Relaxed surfaces of AgCu2AsS4 (I-42m)

Miller indices refer to the conventional cell with roughly a = 5.4 Å, c = 10.5 Å. A slab's termination, or an adsorbate's site, needn't be the most stable one. Unless it was free, the lattice is the bulk crystal's, which may come from another functional.

A (001) slab (3 Ag, 3 As, 6 Cu and 12 S atoms), relaxed in r2SCAN:
24
Lattice="5.53 0 0 0 5.53 0 0 0 29.6597" pbc="T T F"
S 1.66 1.455 8.344
Cu 0 2.765 8.252
S 3.87 4.075 8.344
Ag 0 0 9.622
As 2.765 2.765 9.757
S 4.028 1.506 11.107
S 1.502 4.024 11.107
Cu 2.765 0 12.285
Cu 0 2.765 12.284
S 1.253 1.252 13.468
S 4.277 4.278 13.468
As 0 0 14.83
Ag 2.765 2.765 14.83
S 4.277 1.252 16.191
S 1.253 4.278 16.191
Cu 2.765 0 17.374
Cu 0 2.765 17.376
S 1.502 1.506 18.553
S 4.028 4.024 18.553
As 2.765 2.765 19.902
Ag 0 0 20.038
S 3.87 1.455 21.316
S 1.66 4.075 21.316
Cu 0 2.765 21.407

A (001) slab (3 Ag, 3 As, 6 Cu and 12 S atoms), relaxed in r2SCAN with the first 8 atoms held:
24
Lattice="5.53 0 0 0 5.53 0 0 0 28.2973" pbc="T T F"
As 0 0 12.287
Ag 2.765 2.765 12.287
S 4.278 1.252 13.649
S 1.252 4.278 13.649
Cu 2.765 0 14.83
Cu 0 2.765 14.83
S 1.513 1.513 16.011
S 4.017 4.017 16.011
As 2.521 2.521 7.151
Ag 0.719 0.719 7.691
S 3.979 1.5 8.528
S 1.5 3.979 8.528
Cu 5.5 2.775 9.732
Cu 2.775 5.5 9.732
S 1.259 1.259 10.917
S 4.265 4.265 10.921
Ag 0 0 17.373
As 2.765 2.765 17.376
S 3.981 1.551 18.742
S 1.551 3.981 18.742
Cu 2.767 0.002 20.006
Cu 0.002 2.767 20.006
S 0.749 0.749 20.885
S 4.785 4.785 20.885

A (102) slab (6 Ag, 6 As, 12 Cu and 24 S atoms), relaxed in r2SCAN:
48
Lattice="5.53 0 0 0 15.0272 0 0 0 24.0691" pbc="T T F"
S 1.112 5.695 7.06
S 1.592 2.187 7.2
As 5.299 7.502 7.217
S 1.306 9.146 7.406
S 1.444 12.911 7.466
Ag 0.445 0.177 7.779
Cu 0.288 3.822 7.885
Cu 0.327 11.035 7.988
Ag 2.639 5.534 9.023
S 3.935 11.01 9.044
Cu 2.601 1.7 9.108
Cu 2.71 9.051 9.168
As 2.752 12.946 9.21
S 4.173 3.416 9.32
S 4.277 7.427 9.266
S 3.982 14.855 9.284
S 1.244 1.59 11.018
Ag 5.529 10.997 11.007
Cu 5.458 14.714 11.047
As 5.499 3.428 11.136
Cu 5.517 7.149 11.144
S 1.462 8.902 11.097
S 1.502 13.023 11.101
S 1.262 5.269 11.198
Cu 2.752 5.217 12.926
S 4.027 7.097 12.871
As 2.734 8.938 12.933
S 4.227 3.463 12.972
Cu 2.693 12.679 13.022
S 4.267 14.37 12.968
Ag 2.764 1.368 13.063
S 4.009 10.776 13.051
S 1.408 8.949 14.749
S 1.512 4.939 14.803
S 1.217 12.538 14.785
Cu 5.475 3.315 14.901
As 5.517 14.447 14.859
S 1.17 1.356 15.025
Ag 5.404 6.832 15.046
Cu 5.366 10.666 14.961
Cu 3.092 1.331 16.081
Cu 3.053 8.543 16.185
Ag 3.21 12.189 16.29
S 4.209 14.482 16.603
S 4.071 3.22 16.663
As 2.534 4.864 16.852
S 4.357 10.178 16.869
S 3.877 6.671 17.009

A (112) slab (4 Ag, 4 As, 8 Cu and 16 S atoms), relaxed in r2SCAN with the first 16 atoms held:
32
Lattice="6.4159 0 0 0 7.8206 0 0 0 24.5659" pbc="T T F"
As 4.033 0 10.3
Cu 0.825 1.955 10.3
Ag 4.033 3.91 10.3
Cu 0.825 5.865 10.3
S 1.873 0 10.874
S 5.113 1.771 11.13
S 5.113 6.049 11.13
S 1.649 3.91 11.166
Ag 1.649 0 13.4
Cu 4.857 1.955 13.4
As 1.649 3.91 13.4
Cu 4.857 5.865 13.4
S 5.906 3.91 13.974
S 2.73 2.139 14.231
S 2.73 5.681 14.231
S 5.681 0 14.266
As 0.17 3.91 6.868
S 4.426 3.91 7.632
Ag 0.098 0 7.69
Cu 3.279 2.074 7.798
Cu 3.279 5.747 7.798
S 4.047 0 8.038
S 1.089 2.189 8.028
S 1.089 5.631 8.028
As 5.709 0 16.511
Cu 2.531 1.984 16.589
Ag 5.475 3.91 16.626
Cu 2.531 5.836 16.589
S 3.559 0 17.146
S 0.331 1.783 17.256
S 0.331 6.037 17.256
S 3.193 3.91 17.422

A (213) slab (6 Ag, 6 As, 12 Cu and 24 S atoms), relaxed in r2SCAN with the first 18 atoms held:
48
Lattice="6.4159 0 0 2.3832 12.1336 0 0 0 26.1456" pbc="T T F"
S 5.113 0.708 10.953
Cu 7.241 4.879 11.196
S 1.649 2.767 11.534
As 4.033 6.769 11.696
S 5.113 4.844 12.046
Cu 7.241 8.659 12.195
S 1.873 6.622 12.251
Ag 4.033 10.549 12.695
S 5.113 8.269 12.951
Cu 4.857 0.306 13.194
S 8.065 10.328 13.532
As 1.649 2.196 13.694
S 2.73 0.272 14.044
S 5.906 2.05 14.249
Cu 4.857 4.087 14.194
Ag 1.649 5.977 14.693
S 2.73 3.697 14.949
Cu 4.857 7.867 15.193
As 6.65 3.78 7.358
S 6.586 11.931 7.576
Cu 3.236 1.788 7.865
S 1.013 1.798 7.967
S 4.38 3.682 7.953
Cu 3.297 5.394 8.738
S 1.096 5.198 8.944
Ag 6.448 7.353 9.1
S 3.992 7.38 9.518
As 6.427 11.394 9.616
Cu 3.208 9.456 9.843
S 7.43 9.4 10.02
Cu 0.761 1.208 10.127
S 4.262 11.306 10.268
Ag 4.076 3.046 10.433
S 5.659 5.746 15.53
As 8.082 9.825 15.701
S 2.755 7.833 16.065
S 5.831 9.77 16.141
Cu 4.815 11.845 16.313
Ag 5.286 1.292 16.717
S 2.681 11.321 16.909
Cu 2.473 3.17 17.253
As 5.653 4.967 17.66
Cu 2.218 6.507 17.729
S 3.138 1.139 17.793
S 6.695 3.076 17.872
Ag 6.058 8.283 17.94
S 3.549 4.859 18.374
S 6.774 6.332 19.026

A (111) slab (6 Ag, 6 As, 12 Cu and 24 S atoms), relaxed in r2SCAN with the first 19 atoms held:
48
Lattice="7.8206 0 0 -3.9103 10.8988 0 0 0 25.0328" pbc="T T F"
S 3.91 2.709 10.533
Ag 0 9.496 10.85
As 3.91 9.496 10.85
S -2.139 10.768 11.339
S 2.139 10.768 11.339
Cu -1.955 6.42 11.762
Cu 1.955 6.42 11.762
S 3.91 7.589 12.014
S 0 7.457 12.358
Ag 0 3.345 12.675
As 3.91 3.345 12.675
S 2.139 4.617 13.164
S 5.681 4.617 13.164
Cu 1.955 0.27 13.587
Cu 5.865 0.27 13.587
S 3.91 1.438 13.839
S 0 1.306 14.183
As 0 8.093 14.5
Ag 3.91 8.093 14.5
As 3.91 0.234 6.962
Ag 0 0.447 7.749
S 2.211 1.488 7.684
S 5.609 1.488 7.684
S 0 9.168 8.243
Cu -1.838 8.088 8.694
Cu 1.838 8.088 8.694
S 3.91 8.948 8.678
As 0 4.733 8.757
Ag 3.91 4.928 9.413
S -1.731 6.027 9.517
S 1.731 6.027 9.517
Cu 1.926 1.716 9.915
Cu 5.894 1.716 9.915
S 0 2.971 10.204
S -1.823 9.379 14.945
S 1.823 9.379 14.945
Cu 2.014 5.161 15.425
Cu 5.806 5.161 15.425
S 0 6.27 15.728
S 3.91 6.121 15.98
As 0 2.114 16.287
Ag 3.91 1.742 16.588
S 1.808 3.256 16.704
S 6.012 3.256 16.704
Cu -1.871 10.402 16.922
Cu 1.871 10.402 16.922
S 0 0.214 17.47
S 0 10.533 17.935
